Relaxed crystal structures

Rb2CoH5 (P4/mmm), relaxed in r2SCAN:
{"group": "P4/mmm", "cell": {"a": 6.115, "c": 3.449}, "sites": [["Rb", "2e", 0, 0.5, 0.5], ["Co", "1a", 0, 0, 0], ["H", "1b", 0, 0, 0.5], ["H", "4j", 0.18, 0.18, 0]]}

RbKCoH5 (Pmmm), relaxed in r2SCAN:
{"group": "Pmmm", "cell": {"a": 5.759, "b": 6.147, "c": 3.404}, "sites": [["Rb", "1g", 0, 0.5, 0.5], ["K", "1d", 0.5, 0, 0.5], ["Co", "1a", 0, 0, 0], ["H", "1c", 0, 0, 0.5], ["H", "4y", 0.191, 0.1788, 0]]}

RbKCoH5 (Imma), relaxed in r2SCAN:
{"group": "Imma", "cell": {"a": 8.418, "b": 6.808, "c": 8.458}, "sites": [["Rb", "4c", 0.25, 0.25, 0.25], ["K", "4d", 0.25, 0.25, 0.75], ["Co", "4a", 0, 0, 0], ["H", "4e", 0, 0.25, 0.0045], ["H", "8f", 0.1847, 0, 0], ["H", "8h", 0, -0.0093, 0.1838]]}

RbNaCoH5 (Pmmm), relaxed in r2SCAN:
{"group": "Pmmm", "cell": {"a": 5.037, "b": 6.197, "c": 3.289}, "sites": [["Rb", "1g", 0, 0.5, 0.5], ["Na", "1d", 0.5, 0, 0.5], ["Co", "1a", 0, 0, 0], ["H", "1c", 0, 0, 0.5], ["H", "4y", 0.2181, 0.176, 0]]}

RbLiCoH5 (Pmmm), relaxed in r2SCAN:
{"group": "Pmmm", "cell": {"a": 3.191, "b": 4.617, "c": 6.193}, "sites": [["Rb", "1a", 0, 0, 0], ["Li", "1g", 0, 0.5, 0.5], ["Co", "1d", 0.5, 0, 0.5], ["H", "1c", 0, 0, 0.5], ["H", "4v", 0.5, 0.2396, 0.327]]}

RbLiCoH5 (Pmmm), relaxed in r2SCAN:
{"group": "Pmmm", "cell": {"a": 5.057, "b": 6.152, "c": 3.323}, "sites": [["Rb", "1g", 0, 0.5, 0.5], ["Li", "1b", 0.5, 0, 0], ["Co", "1a", 0, 0, 0], ["H", "1c", 0, 0, 0.5], ["H", "4y", 0.2109, 0.1813, 0]]}

Rb3Co2H9 (R3m), relaxed in r2SCAN:
{"group": "R3m", "cell": {"a": 5.78, "c": 20.894}, "sites": [["Rb", "3a", 0, 0, 0.333], ["Rb", "3a", 0, 0, 0.5531], ["Rb", "3a", 0, 0, 0.7786], ["Co", "3a", 0, 0, 0.0571], ["Co", "3a", 0, 0, -0.0493], ["H", "9b", -0.1262, 0.1262, 0.0036], ["H", "9b", 0.1168, -0.1168, 0.1023], ["H", "9b", 0.1166, -0.1166, -0.094]]}

RbFeCoH6 (P3m1), relaxed in r2SCAN:
{"group": "P3m1", "cell": {"a": 5.981, "c": 4.604}, "sites": [["Rb", "1b", "1/3", "2/3", 0.25], ["Co", "1a", 0, 0, 0.0304], ["Fe", "1a", 0, 0, 0.5314], ["H", "3d", -0.1214, 0.1214, 0.2303], ["H", "3d", 0.1212, -0.1212, 0.8272]]}

RbFeCoH6 (P3m1), no spin, relaxed in r2SCAN:
{"group": "P3m1", "cell": {"a": 5.856, "c": 4.39}, "sites": [["Rb", "1b", "1/3", "2/3", 0.25], ["Co", "1a", 0, 0, -0.0133], ["Fe", "1a", 0, 0, 0.4868], ["H", "3d", -0.121, 0.121, 0.2255], ["H", "3d", 0.121, -0.121, 0.7465]]}

Rb2CoH5 (Cmcm), relaxed in r2SCAN:
{"group": "Cmcm", "cell": {"a": 8.451, "b": 11.273, "c": 5.407}, "sites": [["Rb", "8g", 0.2469, -0.1394, 0.25], ["Co", "4c", 0, 0.0993, 0.25], ["H", "4a", 0, 0, 0], ["H", "8g", 0.1847, 0.103, 0.25], ["H", "8f", 0, 0.1983, 0.0639]]}

CsRbCoH5 (P21/m), relaxed in r2SCAN:
{"group": "P2_1/m", "cell": {"a": 7.508, "b": 5.467, "c": 7.015, "beta": 107.87}, "sites": [["Cs", "2e", 0.3969, 0.25, 0.1374], ["Rb", "2e", -0.0956, 0.25, -0.3859], ["Co", "2e", -0.0935, 0.25, 0.0968], ["H", "2a", 0, 0, 0], ["H", "2e", 0.0773, 0.25, 0.2919], ["H", "2e", -0.2717, 0.25, -0.0896], ["H", "4f", -0.1881, 0.0662, 0.1923]]}

CsRbCoH5 (Amm2), relaxed in r2SCAN:
{"group": "Amm2", "cell": {"a": 5.472, "b": 8.669, "c": 11.738}, "sites": [["Cs", "4d", 0, 0.2611, -0.139], ["Rb", "4e", 0.5, 0.2394, 0.1363], ["Co", "2a", 0, 0, 0.0923], ["Co", "2b", 0.5, 0, -0.0985], ["H", "4c", 0.2501, 0, -0.0033], ["H", "4d", 0, 0.1798, 0.0983], ["H", "4e", 0.5, 0.1798, -0.1011], ["H", "4c", 0.1853, 0, 0.1864], ["H", "4c", 0.3178, 0, -0.1943]]}

CsRbCoH5 (Ama2), relaxed in r2SCAN:
{"group": "Ama2", "cell": {"a": 5.46, "b": 11.766, "c": 8.6}, "sites": [["Cs", "4b", 0.25, -0.1346, 0.256], ["Rb", "4b", 0.25, -0.139, -0.2496], ["Co", "4b", 0.25, 0.0951, -0.0123], ["H", "4a", 0, 0, -0.0099], ["H", "4b", 0.25, 0.1013, 0.1672], ["H", "4b", 0.25, 0.0981, -0.1954], ["H", "8c", 0.0655, 0.1897, -0.01]]}

Rb3Co2H9 (P-3m1), relaxed in r2SCAN:
{"group": "P-3m1", "cell": {"a": 5.503, "c": 7.051}, "sites": [["Rb", "1a", 0, 0, 0], ["Rb", "2d", "1/3", "2/3", 0.6496], ["Co", "2d", "1/3", "2/3", 0.1262], ["H", "3e", 0.5, 0, 0], ["H", "6i", 0.2117, 0.4234, 0.2579]]}

Rb3Co2H9 (C2/m), relaxed in r2SCAN:
{"group": "C2/m", "cell": {"a": 14.807, "b": 5.687, "c": 4.627, "beta": 110.74}, "sites": [["Rb", "2d", 0, 0.5, 0.5], ["Rb", "4i", 0.1991, 0.5, 0.1537], ["Co", "4i", 0.0671, 0, 0.2607], ["H", "2c", 0, 0, 0.5], ["H", "4g", 0, 0.1948, 0], ["H", "8j", 0.1299, 0.1782, 0.4827], ["H", "4i", 0.1425, 0, 0.1126]]}

CsRbCoH5 (P21/m), relaxed in PBEsol:
{"group": "P2_1/m", "cell": {"a": 7.418, "b": 5.413, "c": 6.966, "beta": 107.33}, "sites": [["Cs", "2e", 0.3917, 0.25, 0.1293], ["Rb", "2e", -0.0952, 0.25, -0.3839], ["Co", "2e", -0.0913, 0.25, 0.0953], ["H", "2a", 0, 0, 0], ["H", "2e", 0.0782, 0.25, 0.2913], ["H", "2e", -0.2722, 0.25, -0.0875], ["H", "4f", -0.1886, 0.069, 0.1932]]}
